Relaxed structures: Fm-3m LaH2(111) on P6/mmm AlB2(0001)

4 cells of LaH2(111) on 7 of AlB2(0001), with [1-10] along [5-4-10]; the film is strained by −1.1% and −1.1% in the plane and +0.5% along its normal. The learned potential PET-MAD placed the film on the substrate, for up to three pairs of terminations. DFT then relaxed up to 6 Å on each side of the interface, with the rest of the substrate held and the rest of the film rigid, and the same atoms of each slab alone.

The interface (28 Al, 56 B, 32 H and 16 La atoms), relaxed in r2SCAN+rVV10:
132
Lattice="-1.4942 7.7639 0 -5.9766 -5.1759 0 0 0 38.4" pbc="T T F"
B -5.964 -3.439 6.699
B -5.963 -1.714 6.7
B -2.975 -1.714 6.7
B -4.47 -0.851 6.699
B -1.481 -0.851 6.699
B -4.469 0.874 6.7
B -1.481 0.874 6.7
B -5.964 1.737 6.699
B -2.975 1.737 6.699
B -5.963 3.462 6.7
B -2.975 3.462 6.7
B -4.47 4.325 6.699
B -1.481 4.325 6.699
B -1.481 6.05 6.7
Al -5.965 -5.166 8.205
Al -4.471 -2.578 8.205
Al -5.965 0.01 8.205
Al -2.976 0.01 8.205
Al -4.471 2.598 8.205
Al -1.482 2.598 8.205
Al -2.977 5.186 8.205
B -5.968 -3.45 9.949
B -5.968 -1.725 9.949
B -2.98 -1.725 9.949
B -4.474 -0.862 9.949
B -1.486 -0.862 9.949
B -4.474 0.863 9.949
B -1.485 0.863 9.949
B -5.968 1.726 9.949
B -2.98 1.726 9.949
B -5.968 3.451 9.949
B -2.98 3.451 9.949
B -4.474 4.314 9.949
B -1.486 4.314 9.949
B -1.485 6.039 9.949
Al -4.482 -2.588 11.548
Al -5.977 0 11.548
Al -2.988 0 11.548
Al 0 0 11.548
Al -4.482 2.588 11.548
Al -1.494 2.588 11.548
Al -2.988 5.176 11.548
B -5.977 -3.451 13.181
B -5.977 -1.725 13.181
B -2.988 -1.725 13.181
B -4.482 -0.863 13.181
B -1.494 -0.863 13.181
B -4.482 0.863 13.181
B -1.494 0.863 13.181
B -5.977 1.725 13.181
B -2.988 1.725 13.181
B -5.977 3.451 13.181
B -2.988 3.451 13.181
B -4.482 4.313 13.181
B -1.494 4.313 13.181
B -1.494 6.039 13.181
Al -4.488 -2.593 14.844
Al -2.996 -0.001 14.806
Al -7.47 2.587 14.839
Al -4.492 2.592 14.841
Al -1.501 2.598 14.835
Al -2.988 5.173 14.848
Al -5.992 -0.004 14.853
B -5.982 -3.453 16.435
B -5.989 -1.735 16.443
B -2.993 -1.736 16.42
B -4.495 -0.875 16.424
B -1.49 -0.869 16.414
B -4.493 0.857 16.421
B -1.493 0.863 16.416
B -5.984 1.723 16.446
B -2.995 1.727 16.406
B -5.981 3.451 16.445
B -2.997 3.451 16.449
B -4.485 4.307 16.448
B -1.494 6.039 16.448
B -1.5 4.315 16.47
Al -2.976 -0.012 17.95
Al -5.966 -5.073 18.198
Al -4.565 2.421 18.208
Al -1.603 2.588 18.163
Al -4.264 -2.674 18.274
Al -5.856 -0.262 18.288
Al -2.838 5.325 18.261
La -6.078 -2.659 21.019
H -3.841 -2.27 21.041
La -3.107 -0.09 20.957
H -0.841 0.339 21.047
La -6.826 1.197 21.043
La -3.813 3.797 21.037
H -4.583 1.649 21.302
H -1.593 4.225 21.702
H -5.291 -0.529 21.907
H -2.34 2.021 21.895
H -6.083 3.379 21.903
H -3.124 5.984 21.898
H -6.084 -2.707 23.507
H -3.098 -0.111 23.503
H -6.828 1.196 23.518
H -3.85 3.771 23.509
La -5.331 -0.545 24.365
La -2.347 2.038 24.365
La -6.086 3.348 24.373
La -3.104 5.937 24.366
H -3.845 -2.268 25.163
H -0.857 0.32 25.163
H -4.593 1.614 25.163
H -1.604 4.202 25.163
H -5.34 -0.542 26.779
H -2.351 2.046 26.779
H -6.087 3.34 26.779
H -3.098 5.927 26.779
La -3.843 -2.269 27.613
La -0.854 0.319 27.613
La -4.59 1.613 27.613
La -1.601 4.201 27.613
H -6.087 -2.697 28.483
H -3.098 -0.109 28.483
H -6.834 1.185 28.483
H -3.845 3.773 28.483
H -3.854 -2.27 30.074
H -0.865 0.318 30.074
H -4.601 1.612 30.074
H -1.612 4.2 30.074
La -6.087 -2.7 30.822
La -3.099 -0.112 30.822
La -6.834 1.182 30.822
La -3.846 3.77 30.822
H -5.342 -0.54 31.745
H -2.354 2.048 31.745
H -6.089 3.342 31.745
H -3.101 5.93 31.745

The strained slab of Fm-3m LaH2(111) alone (32 H and 16 La atoms), relaxed in r2SCAN+rVV10:
48
Lattice="-1.4942 7.7639 0 -5.9766 -5.1759 0 0 0 25.6" pbc="T T F"
H -3.877 -2.287 7.023
H -0.889 0.301 7.023
H -4.625 1.595 7.023
H -1.636 4.183 7.023
La -6.118 -2.715 7.964
La -3.13 -0.127 7.964
La -6.865 1.167 7.964
La -3.877 3.755 7.964
H -5.37 -0.554 8.701
H -2.382 2.033 8.701
H -6.117 3.327 8.701
H -3.129 5.915 8.701
H -6.117 -2.711 10.299
H -3.129 -0.123 10.299
H -6.864 1.171 10.299
H -3.876 3.759 10.299
La -5.367 -0.548 11.152
La -2.379 2.04 11.152
La -6.115 3.334 11.152
La -3.126 5.922 11.152
H -3.877 -2.281 11.985
H -0.888 0.307 11.985
H -4.624 1.601 11.985
H -1.635 4.189 11.985
H -5.371 -0.556 13.601
H -2.382 2.032 13.601
H -6.118 3.326 13.601
H -3.129 5.914 13.601
La -3.874 -2.282 14.435
La -0.885 0.306 14.435
La -4.621 1.6 14.435
La -1.632 4.188 14.435
H -6.118 -2.71 15.305
H -3.129 -0.122 15.305
H -6.865 1.172 15.305
H -3.877 3.759 15.305
H -3.885 -2.283 16.896
H -0.896 0.305 16.896
H -4.632 1.599 16.896
H -1.643 4.187 16.896
La -6.118 -2.713 17.644
La -3.13 -0.125 17.644
La -6.865 1.169 17.644
La -3.877 3.757 17.644
H -5.373 -0.553 18.567
H -2.385 2.035 18.567
H -6.12 3.329 18.567
H -3.132 5.917 18.567
